Relaxed structures from a DFT study of an adlayer of CH3O on N-terminated ε-TaN(10-11)

They can include metastable forms and reference structures, such as a clean host or a free molecule. Learned potentials proposed many of the starting structures, and made any amorphous part.

A slab (C7H21N48O7Ta48), relaxed in rev-vdW-DF2 with the first 56 atoms held:
131
Lattice="10.7408 0 0 0 10.4199 0 0 0 27.5" pbc="T T F"
N 3.712 1.023 6
N 9.083 3.628 6
N 3.712 6.233 6
N 9.083 8.838 6
Ta 5.541 0 6.553
Ta 0.17 2.605 6.553
Ta 5.541 5.21 6.553
Ta 0.17 7.815 6.553
Ta 2.224 0 6.961
N 7.594 0.559 6.961
Ta 7.594 2.605 6.961
N 2.224 3.164 6.961
Ta 2.224 5.21 6.961
N 7.594 5.769 6.961
Ta 7.594 7.815 6.961
N 2.224 8.374 6.961
Ta 9.648 0 7.369
Ta 4.277 2.605 7.369
Ta 9.648 5.21 7.369
Ta 4.277 7.815 7.369
N 0.735 1.023 7.922
N 6.106 3.628 7.922
N 0.735 6.233 7.922
N 6.106 8.838 7.922
N 5.292 1.023 8.447
N 10.662 3.628 8.447
N 5.292 6.233 8.447
N 10.662 8.838 8.447
Ta 7.12 0 9
Ta 1.75 2.605 9
Ta 7.12 5.21 9
Ta 1.75 7.815 9
Ta 3.803 0 9.408
N 9.174 0.559 9.408
Ta 9.174 2.605 9.408
N 3.803 3.164 9.408
Ta 3.803 5.21 9.408
N 9.174 5.769 9.408
Ta 9.174 7.815 9.408
N 3.803 8.374 9.408
Ta 0.486 0 9.816
Ta 5.857 2.605 9.816
Ta 0.486 5.21 9.816
Ta 5.857 7.815 9.816
N 2.315 1.023 10.369
N 7.685 3.628 10.369
N 2.315 6.233 10.369
N 7.685 8.838 10.369
N 6.872 1.023 10.894
N 1.501 3.628 10.894
N 6.872 6.233 10.894
N 1.501 8.838 10.894
Ta 8.7 0 11.447
Ta 3.33 2.605 11.447
Ta 8.7 5.21 11.447
Ta 3.33 7.815 11.447
Ta 0.011 2.592 11.837
N 5.384 3.155 11.845
Ta 5.379 5.206 11.832
Ta 0.009 7.803 11.847
N 0.011 0.547 11.856
N 0.008 5.756 11.852
N 5.384 8.37 11.855
Ta 5.378 10.419 11.851
Ta 2.077 0 12.272
Ta 7.455 2.606 12.267
Ta 2.075 5.21 12.262
Ta 7.449 7.812 12.275
N 3.877 1.02 12.814
N 9.259 3.616 12.809
N 3.898 6.242 12.798
N 9.26 8.829 12.813
N 8.428 0.995 13.418
N 3.062 3.615 13.355
N 8.433 6.206 13.431
N 3.061 8.814 13.427
Ta 4.969 2.583 13.894
Ta 10.335 5.141 13.91
Ta 4.975 7.769 13.914
Ta 10.344 10.355 13.909
Ta 6.813 0.005 14.194
N 1.583 0.614 14.241
Ta 1.474 2.597 14.181
N 6.953 3.218 14.233
Ta 6.801 5.189 14.187
Ta 1.459 7.778 14.187
N 6.95 8.441 14.23
N 1.589 5.792 14.252
Ta 3.605 0.067 14.802
Ta 8.963 2.617 14.784
Ta 3.682 5.175 14.754
Ta 8.979 7.833 14.802
N 5.381 0.985 15.128
N 0.021 3.499 15.114
N 0.032 8.705 15.137
N 5.374 6.126 15.155
O 9.779 0.898 15.684
O 9.788 6.101 15.704
O 4.415 8.743 15.689
O 8.279 2.797 16.601
O 3.205 4.822 16.56
O 8.249 8.197 16.564
O 3.033 0.291 16.653
H 6.246 3.037 16.925
C 10.359 0.837 16.989
H 7.212 4.551 16.974
H 0.227 4.965 16.957
C 10.453 5.936 16.961
C 5.003 8.649 16.991
H 2.41 2.243 17.053
H 0.442 6.751 17.112
H 5.467 7.659 17.09
H 5.769 9.432 17.115
H 0.242 10.355 17.055
H 0.226 1.737 17.164
C 7.22 3.469 17.225
C 3.009 1.414 17.488
H 4.035 1.802 17.643
H 9.546 0.813 17.729
H 4.21 8.801 17.737
H 9.704 5.961 17.765
C 3.452 5.055 17.92
C 8.573 8.399 17.912
H 4.46 5.484 18.06
H 9.663 8.481 18.072
H 7.325 3.383 18.321
H 2.704 5.759 18.327
H 8.101 9.332 18.27
H 2.576 1.143 18.468
H 3.384 4.109 18.482
H 8.186 7.568 18.529

A slab (C7H21N48O7Ta48), relaxed in rev-vdW-DF2 with the first 56 atoms held:
131
Lattice="10.7408 0 0 0 10.4199 0 0 0 27.5" pbc="T T F"
N 3.712 1.023 6
N 9.083 3.628 6
N 3.712 6.233 6
N 9.083 8.838 6
Ta 5.541 0 6.553
Ta 0.17 2.605 6.553
Ta 5.541 5.21 6.553
Ta 0.17 7.815 6.553
Ta 2.224 0 6.961
N 7.594 0.559 6.961
Ta 7.594 2.605 6.961
N 2.224 3.164 6.961
Ta 2.224 5.21 6.961
N 7.594 5.769 6.961
Ta 7.594 7.815 6.961
N 2.224 8.374 6.961
Ta 9.648 0 7.369
Ta 4.277 2.605 7.369
Ta 9.648 5.21 7.369
Ta 4.277 7.815 7.369
N 0.735 1.023 7.922
N 6.106 3.628 7.922
N 0.735 6.233 7.922
N 6.106 8.838 7.922
N 5.292 1.023 8.447
N 10.662 3.628 8.447
N 5.292 6.233 8.447
N 10.662 8.838 8.447
Ta 7.12 0 9
Ta 1.75 2.605 9
Ta 7.12 5.21 9
Ta 1.75 7.815 9
Ta 3.803 0 9.408
N 9.174 0.559 9.408
Ta 9.174 2.605 9.408
N 3.803 3.164 9.408
Ta 3.803 5.21 9.408
N 9.174 5.769 9.408
Ta 9.174 7.815 9.408
N 3.803 8.374 9.408
Ta 0.486 0 9.816
Ta 5.857 2.605 9.816
Ta 0.486 5.21 9.816
Ta 5.857 7.815 9.816
N 2.315 1.023 10.369
N 7.685 3.628 10.369
N 2.315 6.233 10.369
N 7.685 8.838 10.369
N 6.872 1.023 10.894
N 1.501 3.628 10.894
N 6.872 6.233 10.894
N 1.501 8.838 10.894
Ta 8.7 0 11.447
Ta 3.33 2.605 11.447
Ta 8.7 5.21 11.447
Ta 3.33 7.815 11.447
Ta 0.012 2.593 11.842
N 5.386 3.158 11.839
Ta 5.378 5.209 11.833
Ta 0.01 7.8 11.84
Ta 5.376 10.417 11.85
N 0.01 0.548 11.855
N 0.008 5.753 11.854
N 5.382 8.37 11.859
Ta 2.079 -0.001 12.269
Ta 7.459 2.607 12.267
Ta 2.072 5.209 12.262
Ta 7.446 7.812 12.276
N 3.881 1.022 12.808
N 9.26 3.616 12.814
N 3.897 6.242 12.804
N 9.262 8.827 12.811
N 8.427 0.994 13.422
N 3.065 3.607 13.363
N 8.429 6.21 13.422
N 3.058 8.817 13.408
Ta 4.984 2.584 13.88
Ta 10.334 5.139 13.916
Ta 4.964 7.771 13.929
Ta 10.34 10.351 13.912
Ta 6.812 0.007 14.203
N 1.591 0.61 14.236
Ta 1.469 2.597 14.186
N 6.959 3.22 14.235
Ta 6.803 5.192 14.19
N 1.583 5.788 14.25
Ta 1.465 7.775 14.173
N 6.951 8.441 14.24
Ta 3.678 5.172 14.75
Ta 3.611 0.065 14.798
Ta 8.97 2.613 14.792
Ta 8.97 7.839 14.788
N 5.374 0.998 15.131
N 0.024 3.502 15.128
N 0.042 8.702 15.111
N 5.376 6.126 15.154
O 9.802 0.894 15.693
O 9.76 6.105 15.693
O 4.411 8.752 15.723
O 3.166 4.708 16.506
O 2.966 0.454 16.606
O 8.265 2.774 16.602
O 8.33 8.065 16.614
H 6.732 9.402 16.665
H 0.703 1.266 16.927
H 6.227 3.002 16.908
C 10.445 0.801 16.967
H 7.185 4.521 16.977
C 10.347 5.978 16.985
H 0.596 6.468 16.999
C 4.184 8.222 17.033
H 4.68 7.244 17.101
C 7.194 3.438 17.22
H 10.462 4.907 17.207
H 3.099 8.111 17.207
H 10.568 10.156 17.213
C 7.536 8.981 17.308
H 4.721 0.779 17.696
H 9.814 1.318 17.704
H 9.688 6.473 17.712
H 8.141 9.824 17.685
C 3.621 0.849 17.786
C 2.79 4.616 17.848
H 4.599 8.9 17.788
H 3.369 1.899 18.015
H 1.925 3.939 17.955
H 2.511 5.609 18.239
H 7.049 8.482 18.165
H 7.291 3.345 18.317
H 3.631 4.226 18.448
H 3.285 0.226 18.635

A slab (C7H21N48O7Ta48), relaxed in rev-vdW-DF2 with the first 56 atoms held:
131
Lattice="10.7408 0 0 0 10.4199 0 0 0 27.5" pbc="T T F"
N 3.712 1.023 6
N 9.083 3.628 6
N 3.712 6.233 6
N 9.083 8.838 6
Ta 5.541 0 6.553
Ta 0.17 2.605 6.553
Ta 5.541 5.21 6.553
Ta 0.17 7.815 6.553
Ta 2.224 0 6.961
N 7.594 0.559 6.961
Ta 7.594 2.605 6.961
N 2.224 3.164 6.961
Ta 2.224 5.21 6.961
N 7.594 5.769 6.961
Ta 7.594 7.815 6.961
N 2.224 8.374 6.961
Ta 9.648 0 7.369
Ta 4.277 2.605 7.369
Ta 9.648 5.21 7.369
Ta 4.277 7.815 7.369
N 0.735 1.023 7.922
N 6.106 3.628 7.922
N 0.735 6.233 7.922
N 6.106 8.838 7.922
N 5.292 1.023 8.447
N 10.662 3.628 8.447
N 5.292 6.233 8.447
N 10.662 8.838 8.447
Ta 7.12 0 9
Ta 1.75 2.605 9
Ta 7.12 5.21 9
Ta 1.75 7.815 9
Ta 3.803 0 9.408
N 9.174 0.559 9.408
Ta 9.174 2.605 9.408
N 3.803 3.164 9.408
Ta 3.803 5.21 9.408
N 9.174 5.769 9.408
Ta 9.174 7.815 9.408
N 3.803 8.374 9.408
Ta 0.486 0 9.816
Ta 5.857 2.605 9.816
Ta 0.486 5.21 9.816
Ta 5.857 7.815 9.816
N 2.315 1.023 10.369
N 7.685 3.628 10.369
N 2.315 6.233 10.369
N 7.685 8.838 10.369
N 6.872 1.023 10.894
N 1.501 3.628 10.894
N 6.872 6.233 10.894
N 1.501 8.838 10.894
Ta 8.7 0 11.447
Ta 3.33 2.605 11.447
Ta 8.7 5.21 11.447
Ta 3.33 7.815 11.447
Ta 5.381 5.197 11.837
N 0.013 5.759 11.845
Ta 0.009 7.811 11.833
Ta 5.38 10.408 11.847
N 0.013 0.555 11.855
Ta 0.007 2.604 11.851
N 5.381 3.152 11.856
N 5.378 8.361 11.852
Ta 7.448 2.605 12.272
Ta 2.085 5.211 12.267
Ta 7.445 7.815 12.262
Ta 2.079 10.417 12.274
N 3.89 1.014 12.813
N 9.248 3.625 12.814
N 3.888 6.221 12.809
N 9.268 8.847 12.798
N 8.432 0.999 13.427
N 3.059 3.6 13.419
N 8.432 6.22 13.355
N 3.062 8.811 13.431
Ta 4.974 2.54 13.909
Ta 10.339 5.188 13.894
Ta 4.964 7.745 13.91
Ta 10.346 10.374 13.913
N 1.58 0.626 14.229
Ta 1.442 2.61 14.194
N 6.953 3.219 14.24
Ta 6.844 5.203 14.18
N 1.582 5.823 14.233
Ta 1.431 7.795 14.188
Ta 6.83 10.382 14.187
N 6.959 8.397 14.252
Ta 3.608 0.019 14.801
Ta 8.974 2.673 14.804
Ta 3.593 5.221 14.785
Ta 9.051 7.78 14.755
N 5.403 0.89 15.136
N 0.01 3.591 15.128
N 5.392 6.104 15.113
N 0.003 8.731 15.156
O 9.79 0.93 15.688
O 4.417 3.504 15.685
O 4.415 8.705 15.704
O 2.883 0.386 16.565
O 2.907 5.397 16.6
O 8.581 7.432 16.564
O 8.404 2.9 16.653
H 0.873 5.633 16.921
C 10.378 0.839 16.989
C 5.03 3.461 16.977
H 1.835 7.149 16.975
H 5.567 7.56 16.972
C 5.073 8.541 16.964
H 0.39 1.634 17.118
H 5.626 2.542 17.052
H 5.673 4.344 17.109
H 7.862 4.861 17.107
H 5.819 9.342 17.108
H 0.118 10.276 17.084
C 1.845 6.066 17.224
C 8.429 4 17.518
H 9.582 0.973 17.736
H 4.236 3.488 17.736
H 9.471 4.343 17.676
H 4.322 8.592 17.765
C 3.227 0.628 17.902
C 8.86 7.663 17.919
H 4.319 0.697 18.047
H 9.862 8.114 18.032
H 2.774 1.58 18.234
H 1.948 5.977 18.321
H 8.109 8.346 18.351
H 7.992 3.721 18.493
H 8.83 6.711 18.475
H 2.832 10.244 18.549

A slab (C7H21N48O7Ta48), relaxed in rev-vdW-DF2 with the first 56 atoms held:
131
Lattice="10.7408 0 0 0 10.4199 0 0 0 27.5" pbc="T T F"
N 3.712 1.023 6
N 9.083 3.628 6
N 3.712 6.233 6
N 9.083 8.838 6
Ta 5.541 0 6.553
Ta 0.17 2.605 6.553
Ta 5.541 5.21 6.553
Ta 0.17 7.815 6.553
Ta 2.224 0 6.961
N 7.594 0.559 6.961
Ta 7.594 2.605 6.961
N 2.224 3.164 6.961
Ta 2.224 5.21 6.961
N 7.594 5.769 6.961
Ta 7.594 7.815 6.961
N 2.224 8.374 6.961
Ta 9.648 0 7.369
Ta 4.277 2.605 7.369
Ta 9.648 5.21 7.369
Ta 4.277 7.815 7.369
N 0.735 1.023 7.922
N 6.106 3.628 7.922
N 0.735 6.233 7.922
N 6.106 8.838 7.922
N 5.292 1.023 8.447
N 10.662 3.628 8.447
N 5.292 6.233 8.447
N 10.662 8.838 8.447
Ta 7.12 0 9
Ta 1.75 2.605 9
Ta 7.12 5.21 9
Ta 1.75 7.815 9
Ta 3.803 0 9.408
N 9.174 0.559 9.408
Ta 9.174 2.605 9.408
N 3.803 3.164 9.408
Ta 3.803 5.21 9.408
N 9.174 5.769 9.408
Ta 9.174 7.815 9.408
N 3.803 8.374 9.408
Ta 0.486 0 9.816
Ta 5.857 2.605 9.816
Ta 0.486 5.21 9.816
Ta 5.857 7.815 9.816
N 2.315 1.023 10.369
N 7.685 3.628 10.369
N 2.315 6.233 10.369
N 7.685 8.838 10.369
N 6.872 1.023 10.894
N 1.501 3.628 10.894
N 6.872 6.233 10.894
N 1.501 8.838 10.894
Ta 8.7 0 11.447
Ta 3.33 2.605 11.447
Ta 8.7 5.21 11.447
Ta 3.33 7.815 11.447
Ta 0.011 2.592 11.837
N 5.384 3.154 11.845
Ta 5.379 5.206 11.832
Ta 0.009 7.803 11.847
N 0.011 0.547 11.856
N 0.008 5.756 11.852
N 5.384 8.37 11.855
Ta 5.378 10.419 11.851
Ta 2.078 0 12.272
Ta 7.455 2.606 12.267
Ta 2.075 5.21 12.262
Ta 7.45 7.812 12.275
N 3.877 1.02 12.814
N 9.258 3.616 12.809
N 3.898 6.242 12.797
N 9.26 8.828 12.813
N 8.429 0.995 13.418
N 3.062 3.615 13.355
N 8.433 6.206 13.431
N 3.062 8.814 13.427
Ta 4.968 2.583 13.894
Ta 10.335 5.14 13.91
Ta 4.975 7.769 13.913
Ta 10.344 10.354 13.909
Ta 6.812 0.005 14.194
N 1.583 0.614 14.24
Ta 1.474 2.597 14.181
N 6.953 3.217 14.233
Ta 6.801 5.189 14.188
Ta 1.459 7.777 14.187
N 6.95 8.441 14.229
N 1.59 5.791 14.253
Ta 3.604 0.068 14.803
Ta 8.963 2.616 14.784
Ta 3.682 5.176 14.755
Ta 8.98 7.833 14.802
N 5.381 0.986 15.128
N 0.022 3.499 15.113
N 0.033 8.705 15.136
N 5.374 6.126 15.155
O 9.783 0.898 15.684
O 9.79 6.101 15.705
O 4.418 8.745 15.688
O 8.278 2.791 16.6
O 3.215 4.828 16.566
O 8.25 8.198 16.564
O 3.031 0.291 16.653
H 6.246 3.031 16.925
C 10.375 0.842 16.985
H 7.212 4.545 16.975
H 0.238 4.971 16.955
C 10.46 5.939 16.96
C 5.005 8.653 16.99
H 0.249 1.74 17.148
H 2.445 2.249 17.075
H 0.445 6.757 17.109
H 5.487 7.671 17.085
H 5.756 9.45 17.12
H 0.253 10.357 17.052
C 7.219 3.463 17.225
C 3.026 1.404 17.501
H 9.567 0.829 17.731
H 4.06 1.77 17.663
H 4.208 8.786 17.736
H 9.713 5.961 17.766
C 3.531 5.048 17.915
C 8.582 8.408 17.909
H 4.539 5.491 18.005
H 9.673 8.491 18.063
H 7.325 3.375 18.322
H 8.111 9.342 18.265
H 2.796 5.734 18.37
H 2.587 1.13 18.477
H 3.508 4.093 18.465
H 8.199 7.579 18.532

A slab (C8H24N48O8Ta48), relaxed in rev-vdW-DF2 with the first 56 atoms held:
136
Lattice="10.7408 0 0 0 10.4199 0 0 0 27.5" pbc="T T F"
N 3.712 1.023 6
N 9.083 3.628 6
N 3.712 6.233 6
N 9.083 8.838 6
Ta 5.541 0 6.553
Ta 0.17 2.605 6.553
Ta 5.541 5.21 6.553
Ta 0.17 7.815 6.553
Ta 2.224 0 6.961
N 7.594 0.559 6.961
Ta 7.594 2.605 6.961
N 2.224 3.164 6.961
Ta 2.224 5.21 6.961
N 7.594 5.769 6.961
Ta 7.594 7.815 6.961
N 2.224 8.374 6.961
Ta 9.648 0 7.369
Ta 4.277 2.605 7.369
Ta 9.648 5.21 7.369
Ta 4.277 7.815 7.369
N 0.735 1.023 7.922
N 6.106 3.628 7.922
N 0.735 6.233 7.922
N 6.106 8.838 7.922
N 5.292 1.023 8.447
N 10.662 3.628 8.447
N 5.292 6.233 8.447
N 10.662 8.838 8.447
Ta 7.12 0 9
Ta 1.75 2.605 9
Ta 7.12 5.21 9
Ta 1.75 7.815 9
Ta 3.803 0 9.408
N 9.174 0.559 9.408
Ta 9.174 2.605 9.408
N 3.803 3.164 9.408
Ta 3.803 5.21 9.408
N 9.174 5.769 9.408
Ta 9.174 7.815 9.408
N 3.803 8.374 9.408
Ta 0.486 0 9.816
Ta 5.857 2.605 9.816
Ta 0.486 5.21 9.816
Ta 5.857 7.815 9.816
N 2.315 1.023 10.369
N 7.685 3.628 10.369
N 2.315 6.233 10.369
N 7.685 8.838 10.369
N 6.872 1.023 10.894
N 1.501 3.628 10.894
N 6.872 6.233 10.894
N 1.501 8.838 10.894
Ta 8.7 0 11.447
Ta 3.33 2.605 11.447
Ta 8.7 5.21 11.447
Ta 3.33 7.815 11.447
Ta 0.005 2.598 11.842
Ta 5.376 5.203 11.842
Ta 0.005 7.808 11.842
Ta 5.376 10.413 11.842
N 0.01 0.549 11.853
N 5.381 3.154 11.853
N 0.01 5.759 11.853
N 5.381 8.364 11.853
Ta 2.079 0 12.268
Ta 7.449 2.605 12.268
Ta 2.079 5.21 12.268
Ta 7.449 7.815 12.268
N 3.886 1.018 12.81
N 9.256 3.623 12.81
N 3.885 6.228 12.81
N 9.256 8.833 12.81
N 8.434 1 13.424
N 3.064 3.605 13.424
N 8.434 6.21 13.423
N 3.063 8.815 13.423
Ta 4.964 2.551 13.904
Ta 10.335 5.155 13.903
Ta 4.964 7.76 13.903
Ta 10.335 10.365 13.903
N 1.577 0.616 14.225
Ta 1.445 2.595 14.177
N 6.947 3.222 14.224
Ta 6.815 5.2 14.177
N 1.577 5.827 14.224
Ta 1.444 7.805 14.177
N 6.947 8.431 14.224
Ta 6.815 10.41 14.177
Ta 3.605 0.033 14.793
Ta 8.976 2.638 14.793
Ta 3.604 5.244 14.793
Ta 8.975 7.849 14.793
N 5.391 0.913 15.14
N 0.02 3.518 15.139
N 5.39 6.123 15.139
N 0.02 8.728 15.14
O 9.785 0.919 15.7
O 4.413 3.524 15.699
O 9.78 6.128 15.698
O 4.411 8.733 15.699
O 2.891 0.417 16.564
O 8.258 3.021 16.562
O 2.885 5.626 16.562
O 8.259 8.232 16.563
C 10.504 0.841 16.936
C 5.127 3.445 16.938
C 10.482 6.042 16.943
C 5.118 8.647 16.941
H 0.466 1.686 17.018
H 5.684 2.5 16.96
H 5.831 4.288 17.023
H 0.294 5.095 16.968
H 0.449 6.883 17.036
H 5.672 7.7 16.963
H 5.825 9.488 17.033
H 0.323 10.317 16.955
H 9.783 0.879 17.764
H 4.403 3.485 17.763
H 9.75 6.085 17.761
H 4.389 8.687 17.762
C 3.25 0.693 17.887
C 8.604 3.28 17.893
C 3.231 5.892 17.891
C 8.615 8.517 17.886
H 4.344 0.769 18.02
H 9.696 3.36 18.036
H 4.323 5.971 18.035
H 9.709 8.59 18.02
H 2.797 1.653 18.203
H 8.142 4.232 18.218
H 2.772 6.847 18.212
H 8.165 9.48 18.193
H 8.22 2.48 18.553
H 2.846 5.096 18.555
H 8.229 7.735 18.565
H 2.868 10.325 18.562

A slab (C8H24N48O8Ta48), relaxed in rev-vdW-DF2 with the first 56 atoms held:
136
Lattice="10.7408 0 0 0 10.4199 0 0 0 27.5" pbc="T T F"
N 3.712 1.023 6
N 9.083 3.628 6
N 3.712 6.233 6
N 9.083 8.838 6
Ta 5.541 0 6.553
Ta 0.17 2.605 6.553
Ta 5.541 5.21 6.553
Ta 0.17 7.815 6.553
Ta 2.224 0 6.961
N 7.594 0.559 6.961
Ta 7.594 2.605 6.961
N 2.224 3.164 6.961
Ta 2.224 5.21 6.961
N 7.594 5.769 6.961
Ta 7.594 7.815 6.961
N 2.224 8.374 6.961
Ta 9.648 0 7.369
Ta 4.277 2.605 7.369
Ta 9.648 5.21 7.369
Ta 4.277 7.815 7.369
N 0.735 1.023 7.922
N 6.106 3.628 7.922
N 0.735 6.233 7.922
N 6.106 8.838 7.922
N 5.292 1.023 8.447
N 10.662 3.628 8.447
N 5.292 6.233 8.447
N 10.662 8.838 8.447
Ta 7.12 0 9
Ta 1.75 2.605 9
Ta 7.12 5.21 9
Ta 1.75 7.815 9
Ta 3.803 0 9.408
N 9.174 0.559 9.408
Ta 9.174 2.605 9.408
N 3.803 3.164 9.408
Ta 3.803 5.21 9.408
N 9.174 5.769 9.408
Ta 9.174 7.815 9.408
N 3.803 8.374 9.408
Ta 0.486 0 9.816
Ta 5.857 2.605 9.816
Ta 0.486 5.21 9.816
Ta 5.857 7.815 9.816
N 2.315 1.023 10.369
N 7.685 3.628 10.369
N 2.315 6.233 10.369
N 7.685 8.838 10.369
N 6.872 1.023 10.894
N 1.501 3.628 10.894
N 6.872 6.233 10.894
N 1.501 8.838 10.894
Ta 8.7 0 11.447
Ta 3.33 2.605 11.447
Ta 8.7 5.21 11.447
Ta 3.33 7.815 11.447
Ta 0.005 2.598 11.842
Ta 5.376 5.203 11.842
Ta 0.005 7.808 11.842
Ta 5.376 10.413 11.842
N 0.01 0.549 11.853
N 5.381 3.154 11.853
N 0.01 5.759 11.853
N 5.381 8.364 11.853
Ta 2.079 0 12.268
Ta 7.449 2.605 12.268
Ta 2.079 5.21 12.268
Ta 7.449 7.815 12.268
N 3.886 1.018 12.81
N 9.256 3.623 12.81
N 3.885 6.228 12.81
N 9.256 8.833 12.81
N 8.434 1 13.424
N 3.064 3.605 13.424
N 8.434 6.21 13.424
N 3.064 8.815 13.424
Ta 4.964 2.551 13.904
Ta 10.335 5.156 13.903
Ta 4.965 7.761 13.904
Ta 10.335 10.366 13.904
N 1.577 0.617 14.225
Ta 1.445 2.595 14.177
N 6.947 3.222 14.224
Ta 6.815 5.2 14.177
N 1.577 5.827 14.224
Ta 1.445 7.805 14.177
N 6.948 8.431 14.225
Ta 6.815 10.41 14.177
Ta 3.606 0.034 14.793
Ta 8.975 2.639 14.793
Ta 3.604 5.245 14.792
Ta 8.976 7.849 14.793
N 5.391 0.914 15.139
N 0.02 3.519 15.139
N 5.39 6.123 15.139
N 0.02 8.728 15.14
O 9.785 0.92 15.699
O 4.412 3.525 15.699
O 9.782 6.128 15.698
O 4.415 8.735 15.7
O 2.89 0.418 16.564
O 8.258 3.022 16.562
O 2.888 5.629 16.562
O 8.262 8.232 16.564
C 10.501 0.842 16.937
C 5.121 3.446 16.94
C 10.49 6.043 16.94
C 5.131 8.655 16.937
H 0.465 1.686 17.019
H 5.674 2.499 16.967
H 5.83 4.287 17.024
H 0.305 5.097 16.962
H 0.456 6.885 17.03
H 5.686 7.71 16.96
H 5.838 9.497 17.019
H 0.318 10.317 16.959
H 9.779 0.883 17.763
H 4.395 3.493 17.763
H 9.762 6.083 17.762
H 4.409 8.699 17.764
C 3.246 0.691 17.889
C 8.605 3.289 17.891
C 3.24 5.913 17.886
C 8.623 8.511 17.887
H 4.34 0.77 18.023
H 9.698 3.367 18.033
H 4.333 5.988 18.023
H 9.717 8.587 18.016
H 2.791 1.649 18.206
H 8.149 4.246 18.209
H 2.787 6.875 18.193
H 8.171 9.471 18.201
H 8.219 2.496 18.556
H 2.853 5.129 18.563
H 8.243 7.724 18.563
H 2.865 10.32 18.56

A slab (C8H24N48O8Ta48), relaxed in rev-vdW-DF2 with the first 56 atoms held:
136
Lattice="10.7408 0 0 0 10.4199 0 0 0 27.5" pbc="T T F"
N 3.712 1.023 6
N 9.083 3.628 6
N 3.712 6.233 6
N 9.083 8.838 6
Ta 5.541 0 6.553
Ta 0.17 2.605 6.553
Ta 5.541 5.21 6.553
Ta 0.17 7.815 6.553
Ta 2.224 0 6.961
N 7.594 0.559 6.961
Ta 7.594 2.605 6.961
N 2.224 3.164 6.961
Ta 2.224 5.21 6.961
N 7.594 5.769 6.961
Ta 7.594 7.815 6.961
N 2.224 8.374 6.961
Ta 9.648 0 7.369
Ta 4.277 2.605 7.369
Ta 9.648 5.21 7.369
Ta 4.277 7.815 7.369
N 0.735 1.023 7.922
N 6.106 3.628 7.922
N 0.735 6.233 7.922
N 6.106 8.838 7.922
N 5.292 1.023 8.447
N 10.662 3.628 8.447
N 5.292 6.233 8.447
N 10.662 8.838 8.447
Ta 7.12 0 9
Ta 1.75 2.605 9
Ta 7.12 5.21 9
Ta 1.75 7.815 9
Ta 3.803 0 9.408
N 9.174 0.559 9.408
Ta 9.174 2.605 9.408
N 3.803 3.164 9.408
Ta 3.803 5.21 9.408
N 9.174 5.769 9.408
Ta 9.174 7.815 9.408
N 3.803 8.374 9.408
Ta 0.486 0 9.816
Ta 5.857 2.605 9.816
Ta 0.486 5.21 9.816
Ta 5.857 7.815 9.816
N 2.315 1.023 10.369
N 7.685 3.628 10.369
N 2.315 6.233 10.369
N 7.685 8.838 10.369
N 6.872 1.023 10.894
N 1.501 3.628 10.894
N 6.872 6.233 10.894
N 1.501 8.838 10.894
Ta 8.7 0 11.447
Ta 3.33 2.605 11.447
Ta 8.7 5.21 11.447
Ta 3.33 7.815 11.447
Ta 0.015 2.595 11.837
N 5.385 3.155 11.84
Ta 5.378 5.209 11.829
N 0.014 5.771 11.848
Ta 0 7.81 11.835
N 0.011 0.55 11.852
N 5.386 8.372 11.852
Ta 5.378 10.417 11.853
Ta 7.461 2.61 12.264
Ta 2.081 5.221 12.257
Ta 7.456 7.81 12.268
Ta 2.072 10.406 12.285
N 3.878 1.016 12.815
N 9.265 3.626 12.808
N 3.902 6.245 12.796
N 9.264 8.83 12.804
N 8.431 1 13.423
N 3.069 3.608 13.351
N 8.427 6.202 13.41
N 3.053 8.796 13.463
Ta 4.981 2.596 13.882
Ta 10.357 5.157 13.905
Ta 4.997 7.775 13.903
Ta 10.332 10.359 13.915
Ta 6.815 0.006 14.194
N 1.584 0.622 14.247
Ta 1.469 2.606 14.178
N 6.96 3.237 14.228
Ta 6.791 5.204 14.177
N 1.624 5.767 14.245
N 6.975 8.435 14.227
Ta 1.483 7.78 14.398
Ta 3.686 5.145 14.749
Ta 3.621 0.069 14.8
Ta 8.964 2.63 14.778
Ta 8.971 7.817 14.811
N 5.394 1.012 15.117
N 0.018 3.509 15.106
N 5.359 6.132 15.15
N 10.665 8.779 15.151
O 4.56 8.803 15.642
O 9.81 0.953 15.697
O 9.77 6.052 15.688
O 2.094 7.738 16.249
O 3.078 0.348 16.641
O 8.277 2.843 16.593
O 3.282 4.686 16.553
O 8.305 7.95 16.647
C 10.514 0.995 16.941
H 0.512 1.812 16.926
H 6.23 3.022 16.862
H 5.918 7.936 16.926
H 7.155 4.559 16.988
H 0.557 5.709 17.049
C 10.199 5.715 17.013
C 5.042 8.595 16.97
H 0.28 0.035 17.086
H 7.765 9.916 17.122
C 7.182 3.47 17.205
H 2.697 2.263 17.347
H 9.827 4.708 17.254
H 5.306 9.565 17.414
C 1.657 8.139 17.525
H 0.57 8.332 17.51
C 3.262 1.347 17.605
H 4.249 8.121 17.564
C 8.213 9.002 17.568
H 9.788 1.198 17.742
H 4.332 1.622 17.681
H 9.783 6.459 17.704
H 2.178 9.063 17.822
C 3.683 4.906 17.882
H 4.478 5.671 17.92
H 9.214 9.274 17.945
H 7.257 3.353 18.301
H 4.071 3.97 18.318
H 1.871 7.345 18.262
H 7.589 8.696 18.427
H 2.824 5.242 18.486
H 2.917 0.983 18.59
